Relaxed structures: Pnma NiSi(111) on P63/mmc Ti(0001)

3 cells of NiSi(111) on 16 of Ti(0001), with [10-1] along [5-4-10]; the film is strained by +4.5% and +0.0% in the plane and −1.1% along its normal. The learned potential PET-MAD placed the film on the substrate, for up to three pairs of terminations. DFT then relaxed up to 6 Å on each side of the interface, with the rest of the substrate held and the rest of the film rigid, and the same atoms of each slab alone.

The strained slab of Pnma NiSi(111) alone (60 Ni and 60 Si atoms), relaxed in r2SCAN+rVV10:
120
Lattice="-1.465 7.6124 0 -14.65 -5.0749 0 0 0 24" pbc="T T F"
Ni -12.111 -3.939 6.507
Ni -7.716 0.29 6.507
Ni -3.321 4.519 6.507
Ni -14.646 -2.825 6.871
Ni -10.251 1.404 6.871
Ni -5.856 5.633 6.871
Si -11.454 -0.432 7.186
Si -1.199 0.414 7.186
Si -7.059 3.797 7.186
Si -5.799 -0.378 7.377
Si -11.659 3.006 7.377
Si -1.404 3.851 7.377
Si -8.199 -1.574 7.507
Si -14.059 1.81 7.507
Si -3.804 2.655 7.507
Ni -13.872 -0.419 7.57
Ni -3.617 0.427 7.57
Ni -9.477 3.81 7.57
Ni -10.368 -2.392 7.802
Ni -5.974 1.837 7.802
Ni -1.579 6.066 7.802
Si -12.728 -2.399 7.906
Si -8.333 1.83 7.906
Si -3.938 6.059 7.906
Ni -13.995 -4.343 8.695
Ni -9.6 -0.114 8.695
Ni -5.205 4.115 8.695
Ni -12.129 1.148 8.841
Ni -1.874 1.994 8.841
Ni -7.734 5.377 8.841
Si -13.436 -0.652 9.719
Si -3.181 0.194 9.719
Si -9.041 3.577 9.719
Ni -5.52 0.097 9.795
Ni -11.38 3.48 9.795
Ni -1.125 4.326 9.795
Si -10.211 -1.869 10.01
Si -7.738 -0.839 9.99
Si -5.816 2.36 10.01
Si -13.598 2.544 9.99
Si -3.343 3.39 9.99
Si -1.421 6.589 10.01
Ni -12.428 -2.8 10.169
Ni -8.033 1.429 10.169
Ni -3.638 5.658 10.169
Si -14.775 -2.828 10.321
Si -10.38 1.401 10.321
Si -5.985 5.63 10.321
Ni -11.685 -0.421 11.115
Ni -1.43 0.425 11.115
Ni -7.29 3.808 11.115
Ni -8.395 -2.595 11.393
Ni -14.255 0.788 11.393
Ni -4 1.634 11.393
Si -5.338 -0.179 12.106
Si -11.198 3.204 12.106
Si -0.943 4.05 12.106
Ni -7.671 -0.224 12.288
Ni -13.531 3.159 12.288
Ni -3.276 4.005 12.288
Si -12.367 -2.185 12.436
Si -7.972 2.044 12.436
Si -3.577 6.273 12.436
Si -9.87 -1.18 12.475
Si -15.729 2.203 12.475
Si -5.474 3.049 12.475
Ni -14.569 -3.141 12.624
Ni -10.174 1.088 12.624
Ni -5.779 5.317 12.624
Si -12.505 1.044 12.805
Si -2.25 1.889 12.805
Si -8.11 5.273 12.805
Ni -13.847 -0.781 13.551
Ni -3.592 0.065 13.551
Ni -9.452 3.448 13.551
Ni -10.533 -2.943 13.784
Ni -6.138 1.286 13.784
Ni -1.742 5.515 13.784
Si -7.455 -0.531 14.578
Si -13.315 2.852 14.578
Si -3.06 3.698 14.578
Ni -14.184 -4.803 14.704
Ni -9.789 -0.574 14.704
Ni -5.394 3.655 14.704
Si -14.467 -2.565 14.92
Si -12.008 -1.51 14.897
Si -10.072 1.664 14.92
Si -7.613 2.719 14.897
Si -5.677 5.893 14.92
Si -3.218 6.948 14.897
Ni -12.316 0.748 15.09
Ni -2.061 1.594 15.09
Ni -7.921 4.977 15.09
Si -8.787 -2.652 15.209
Si -14.647 0.732 15.209
Si -4.392 1.577 15.209
Ni -5.685 -0.279 15.966
Ni -11.545 3.104 15.966
Ni -1.29 3.95 15.966
Ni -12.619 -3.284 16.281
Ni -8.224 0.945 16.281
Ni -3.829 5.174 16.281
Ni -11.856 -1.006 17.13
Si -9.462 -0.815 17.06
Ni -1.601 -0.16 17.13
Si -15.322 2.568 17.06
Ni -7.461 3.224 17.13
Si -5.067 3.414 17.06
Si -14.124 -1.879 17.386
Si -3.869 -1.034 17.386
Ni -14.169 0.415 17.363
Si -11.942 1.223 17.401
Ni -3.914 1.261 17.363
Si -1.687 2.069 17.401
Si -9.729 2.35 17.386
Ni -9.774 4.644 17.363
Si -7.547 5.452 17.401
Si -10.632 -2.89 17.494
Si -6.237 1.339 17.494
Si -1.842 5.568 17.494
